Relaxed surfaces of InGaO3 (Pna21)

Miller indices refer to the conventional cell with roughly a = 5.3 Å, b = 9.1 Å, c = 9.7 Å. A slab's termination, or an adsorbate's site, needn't be the most stable one. Unless it was free, the lattice is the bulk crystal's, which may come from another functional.

A (011) slab (16 Ga, 16 In and 48 O atoms), relaxed in r2SCAN with the first 34 atoms held:
80
Lattice="5.3673 0 0 0 13.3548 0 0 0 27.1949" pbc="T T F"
O 0.928 3.287 11.298
O 1.755 9.964 11.298
O 0.101 0.321 11.64
O 2.583 6.998 11.64
In 4.52 2.265 11.677
In 3.531 8.942 11.677
Ga 1.838 0.023 12.151
O 3.476 4.236 12.242
Ga 0.845 6.7 12.151
O 4.574 10.913 12.242
O 2.701 1.572 12.734
O 5.35 8.249 12.734
Ga 1.752 3.499 12.936
Ga 0.932 10.176 12.936
O 0.793 5.274 13.371
O 1.891 11.951 13.371
O 5.211 2.76 13.824
O 2.839 9.438 13.824
Ga 4.435 4.52 14.047
Ga 3.616 11.197 14.047
O 3.612 6.135 14.396
O 4.439 12.812 14.396
In 3.601 1.347 14.686
O 2.528 3.574 14.709
In 4.449 8.025 14.686
O 0.156 10.251 14.709
O 1.748 0.823 15.446
In 1.837 5.671 15.383
O 0.935 7.5 15.446
In 0.847 12.349 15.383
In 0.918 2.596 16.044
O 0.017 4.56 15.984
In 1.766 9.273 16.044
O 2.667 11.237 15.984
O 3.181 3.311 7.258
O 4.87 9.988 7.258
O 4.504 6.538 7.512
O 3.547 13.215 7.512
In 4.327 1.736 7.935
Ga 3.977 4.805 7.877
In 3.724 8.413 7.935
Ga 4.074 11.482 7.877
O 0.926 1.394 8.408
O 0.327 4.303 8.353
O 1.757 8.072 8.408
O 2.357 10.981 8.353
In 0.913 6.27 8.816
In 1.77 12.947 8.816
In 1.761 3.124 9.36
O 2.776 5.153 9.37
In 0.923 9.801 9.36
O 5.275 11.83 9.37
O 3.565 2.173 9.821
O 4.486 8.851 9.821
O 5.28 6.148 10.659
O 2.771 12.826 10.659
Ga 3.569 5.59 11.018
Ga 4.482 12.267 11.018
O 4.526 1.653 16.43
O 3.525 8.331 16.43
O 2.68 5.607 17.374
O 0.003 12.284 17.374
Ga 4.399 4.993 17.6
Ga 3.652 11.67 17.6
O 2.015 2.632 17.826
O 0.668 9.309 17.826
In 3.77 1.573 18.323
In 4.281 8.25 18.323
O 5.3 6.406 18.407
O 2.75 13.084 18.407
O 4.616 3.515 18.648
O 3.435 10.192 18.648
Ga 1.71 6.119 18.984
Ga 0.974 12.796 18.984
Ga 0.938 3.065 19.248
Ga 1.746 9.743 19.248
O 0.253 1.143 19.436
O 2.43 7.82 19.436
O 1.636 4.582 19.978
O 1.047 11.259 19.978

A (010) slab (16 Ga, 16 In and 48 O atoms), relaxed in r2SCAN:
80
Lattice="5.3673 0 0 0 9.8319 0 0 0 32.7264" pbc="T T F"
O 4.987 0.763 6.618
O 2.85 8.77 7.488
In 0.961 9.493 7.583
In 3.695 1.019 8.101
O 1.783 1.359 8.583
O 3.197 5.839 8.752
Ga 3.482 7.648 8.789
O 5.297 8.123 8.895
O 0.149 3.929 9.103
Ga 1.682 4.955 9.262
O 4.539 1.074 10.004
In 0.952 2.184 10.308
O 2.607 8.388 10.29
O 2.625 3.77 10.408
Ga 4.378 4.745 10.415
O 0.758 6.002 10.549
Ga 0.868 7.847 10.496
In 3.568 0.053 11.535
O 3.595 5.872 11.698
O 0.017 3.578 11.802
O 1.745 0.997 11.881
O 5.346 8.615 11.92
In 1.833 4.846 12.24
In 4.412 7.101 13.157
Ga 0.968 0.037 13.297
O 4.585 1.044 13.291
Ga 4.544 2.909 13.308
O 2.817 3.48 13.537
O 0.879 6.174 13.452
O 2.808 8.751 13.465
O 0.136 8.75 14.691
Ga 3.636 0.019 14.833
O 1.894 1.046 14.843
O 0.115 3.499 14.796
O 3.597 6.235 14.839
Ga 1.841 2.908 14.996
In 1.729 7.121 15.042
In 4.518 4.927 16.115
O 4.445 1.019 16.166
O 2.669 8.611 16.276
O 2.698 3.695 16.45
In 0.85 0.011 16.611
O 0.922 5.935 16.56
In 3.639 2.205 17.684
Ga 3.527 7.824 17.73
O 1.77 1.319 17.888
Ga 1.731 4.935 17.894
O 3.473 5.962 17.884
O 5.252 8.415 17.931
O 5.232 3.835 18.035
O 2.55 8.396 19.19
O 4.488 1.258 19.275
O 2.56 3.835 19.262
Ga 4.399 4.953 19.429
O 0.783 5.96 19.436
Ga 0.823 7.825 19.418
In 0.956 2.186 19.569
In 3.535 9.762 20.487
O 0.022 3.699 20.806
O 3.622 5.913 20.845
O 5.35 8.494 20.924
O 1.772 0.956 21.028
In 1.799 4.969 21.192
O 4.609 1.086 22.177
Ga 4.5 2.931 22.23
O 2.742 8.686 22.319
Ga 0.989 9.661 22.312
O 2.76 3.472 22.437
In 4.416 7.1 22.418
O 0.829 5.99 22.722
Ga 3.685 0.039 23.464
O 5.218 8.845 23.624
O 0.07 3.207 23.832
Ga 1.885 2.732 23.938
O 2.17 0.923 23.975
O 3.584 6.274 24.143
In 1.672 5.935 24.625
In 4.406 4.577 25.143
O 2.517 3.854 25.238
O 0.38 5.679 26.109

A (001) slab (16 Ga, 16 In and 48 O atoms), relaxed in r2SCAN with the first 40 atoms held:
80
Lattice="5.3673 0 0 0 9.0379 0 0 0 33.2632" pbc="T T F"
In 4.449 5.856 12.086
In 1.766 7.701 12.086
O 0.935 6.061 12.987
O 3.619 7.496 12.987
O 3.476 1.492 13.221
O 0.793 3.026 13.221
O 0.928 0.155 13.281
O 3.612 4.364 13.281
Ga 1.752 1.505 14.234
Ga 4.435 3.014 14.234
In 1.837 4.776 14.29
In 4.52 8.781 14.29
O 5.211 1.659 15.378
O 2.528 2.86 15.378
O 2.701 0.052 15.516
O 0.017 4.467 15.516
O 2.784 6.119 15.696
O 0.101 7.438 15.696
Ga 4.522 5.945 16.261
Ga 1.838 7.612 16.261
In 3.601 1.337 17.002
In 0.918 3.182 17.002
O 1.748 1.542 17.903
O 4.432 2.977 17.903
O 4.574 6.011 18.137
O 1.891 7.545 18.137
O 1.755 4.674 18.197
O 4.439 8.883 18.197
Ga 0.932 6.024 19.15
Ga 3.616 7.533 19.15
In 0.847 0.257 19.206
In 3.531 4.262 19.206
O 2.839 6.178 20.294
O 0.156 7.379 20.294
O 5.35 4.571 20.431
O 2.667 8.986 20.431
O 5.267 1.6 20.612
O 2.583 2.919 20.612
Ga 3.529 1.426 21.177
Ga 0.845 3.093 21.177
In 3.218 1.139 7.67
O 1.232 1.465 7.743
O 3.916 3.053 7.743
In 0.534 3.38 7.67
O 1.695 4.83 8.312
O 4.378 8.727 8.312
O 4.458 5.931 8.374
O 1.774 7.626 8.374
Ga 0.758 6.214 9.162
Ga 3.442 7.343 9.162
In 0.725 0.149 9.444
In 3.409 4.37 9.444
O 2.581 0.041 10.572
O 5.147 1.652 10.645
O 2.463 2.867 10.645
O 5.265 4.478 10.572
O 2.809 6.173 10.554
O 0.125 7.384 10.554
Ga 3.456 1.445 11.372
Ga 0.773 3.074 11.372
In 4.523 5.908 21.91
In 1.839 7.649 21.91
O 1.01 6.009 22.847
O 3.694 7.548 22.847
O 3.42 1.489 23.005
O 0.736 3.03 23.005
O 3.752 4.722 23.43
O 1.069 8.835 23.43
In 1.719 4.582 24.229
In 4.403 8.975 24.229
Ga 1.781 1.483 24.319
Ga 4.464 3.036 24.319
O 0.037 1.586 25.06
O 2.721 2.933 25.06
Ga 4.306 5.846 25.113
Ga 1.622 7.711 25.113
O 2.648 0.129 25.422
O 5.331 4.39 25.422
O 2.541 6.168 25.455
O 5.225 7.389 25.455

A (112) slab (32 Ga, 32 In and 96 O atoms), relaxed in r2SCAN with the first 64 atoms held:
160
Lattice="10.5115 0 0 -5.0303 13.4853 0 0 0 28.2118" pbc="T T F"
O -1.334 10.096 11.465
Ga 1.963 1.373 11.702
In -2.53 8.24 11.651
In 3.169 8.06 11.843
Ga -0.513 3.926 11.944
Ga 5.543 10.667 11.946
O 3.038 12.954 11.908
O 1.908 6.424 12.112
O 7.43 6.316 12.228
O -2.249 13.024 12.176
O 1.169 9.116 12.308
In 2.763 4.538 12.374
O 3.525 2.19 12.503
In 2.267 11.135 12.53
O 8.962 2.552 12.582
In 9.632 0.501 12.713
O 6.344 9.177 12.708
Ga 0.327 7.106 12.778
In 4.819 0.321 12.905
Ga 7.195 2.93 13.006
O 4.598 5.111 13.081
O 0.433 11.876 13.056
O -0.543 5.348 13.17
O 5.574 11.981 13.287
O -1.235 7.957 13.543
In -0.689 10.201 13.525
O 1.121 1.031 13.738
O 6.457 1.434 13.773
Ga 8.17 6.054 13.898
O 3.84 8.058 13.899
Ga -3.14 12.752 13.946
O 1.993 4.033 14.229
Ga 5.606 8.506 14.249
O 7.279 4.305 14.281
O -2.4 11.101 14.313
O 3.123 10.992 14.428
In 2.979 2.314 14.744
O 8.969 0.215 14.808
O 3.624 0.251 14.769
O 6.437 6.938 14.829
O 1.091 6.974 14.791
In 5.241 5.081 15.016
Ga 4.704 11.7 15.066
In 0.428 4.901 15.208
Ga 7.258 0.768 15.309
Ga 2.803 7.509 15.311
O 0.297 9.795 15.273
O -0.833 3.266 15.477
O 5.522 9.865 15.541
O 4.69 3.157 15.592
In 0.022 1.38 15.739
O -1.572 5.958 15.672
In -0.473 7.977 15.894
O -4.246 12.517 15.868
O 1.191 12.879 15.946
Ga 8.098 3.947 16.142
O 3.603 6.018 16.073
In 1.861 10.827 16.078
In -2.952 10.647 16.269
O 1.857 1.952 16.445
O -2.308 8.718 16.421
Ga -0.576 13.256 16.371
O 7.228 2.189 16.535
O 2.833 8.822 16.652
O 3.59 0.679 7.095
O -3.171 9.641 7.118
O 3.259 3.855 7.737
Ga 5.019 1.221 7.931
O -1.189 6.555 7.999
In -1.889 8.414 8.015
O -4.162 12.876 7.994
O 4.042 6.508 8.171
O 1.063 13.251 8.204
Ga 2.27 0.572 8.326
O 0.88 1.935 8.277
In 6.41 10.903 8.383
Ga 4.601 4.609 8.607
O 4.637 9.72 8.619
In 0.017 11.555 8.635
O -0.257 9.536 8.744
O 5.558 2.674 8.841
Ga 2.483 6.801 9.014
In 5.441 7.811 9.009
In 10.033 0.581 9.106
In 1.858 3.476 9.193
O 6.267 5.239 9.216
O -1.806 12.235 9.244
O 3.727 12.349 9.19
O 1.237 5.546 9.251
O 8.275 1.673 9.367
In 7.509 3.539 9.577
Ga -0.537 6.074 9.588
Ga 3.344 10.595 9.594
O 7.302 8.276 9.675
O 2.207 8.406 9.787
O 2.927 1.603 9.96
In 7.183 0.009 10.091
O 1.524 10.979 10.131
O -1.268 4.531 10.327
O 3.906 4.211 10.47
Ga 0.503 9.169 10.469
O -3.95 11.106 10.527
Ga 4.599 2.408 10.688
O 4.687 7.18 10.824
O 5.428 0.756 10.948
O -0.471 7.47 10.877
Ga -2.232 11.662 10.926
O 0.367 0.67 11.05
O 1.196 3.366 11.397
O 6.368 3.381 11.423
In 5.721 5.478 11.404
O 3.845 10.126 11.417
O 6.592 4.804 16.942
In 7.102 7.069 16.921
O 3.845 11.396 17.034
O 1.042 4.942 17.25
O -1.306 11.755 17.156
Ga 5.37 2.937 17.301
Ga 4.62 9.569 17.364
O 9.789 0.945 17.618
O 4.524 1.156 17.623
Ga 2.827 5.328 17.572
O 5.349 7.853 17.633
O 0.41 7.89 17.731
O 3.826 3.86 18.13
O 6.339 10.565 18.138
In 5.588 12.602 18.189
O 1.217 10.625 18.294
In 2.466 2.001 18.412
In 8.124 1.634 18.523
O 8.912 3.712 18.484
Ga 1.992 8.533 18.518
O 8.024 6.601 18.737
Ga -0.537 11.038 18.709
Ga 0.139 4.354 18.827
O 2.876 6.668 18.895
O 1.792 0.125 18.971
O 6.31 2.767 18.982
O 3.593 9.417 19.081
O 6.888 0.118 19.25
In 7.132 4.775 19.164
In 2.852 11.578 19.195
Ga 5.218 0.851 19.443
In -0.824 7.678 19.403
O -1.591 9.674 19.353
O 1.513 3.408 19.569
In 4.876 7.43 19.646
O -0.613 12.573 19.844
Ga -3.457 9.954 19.855
O 4.424 12.533 19.868
O 0.002 5.769 20.01
O 5.402 5.394 20.075
O 3.898 1.888 20.238
In 3.729 4.029 20.348
O 1.14 8.19 20.272
Ga -2.395 12.705 20.25
Ga 1.686 6.428 20.508
O 6.307 8.507 20.555
O -3.235 11.375 20.985
O 2.827 5.467 21.474
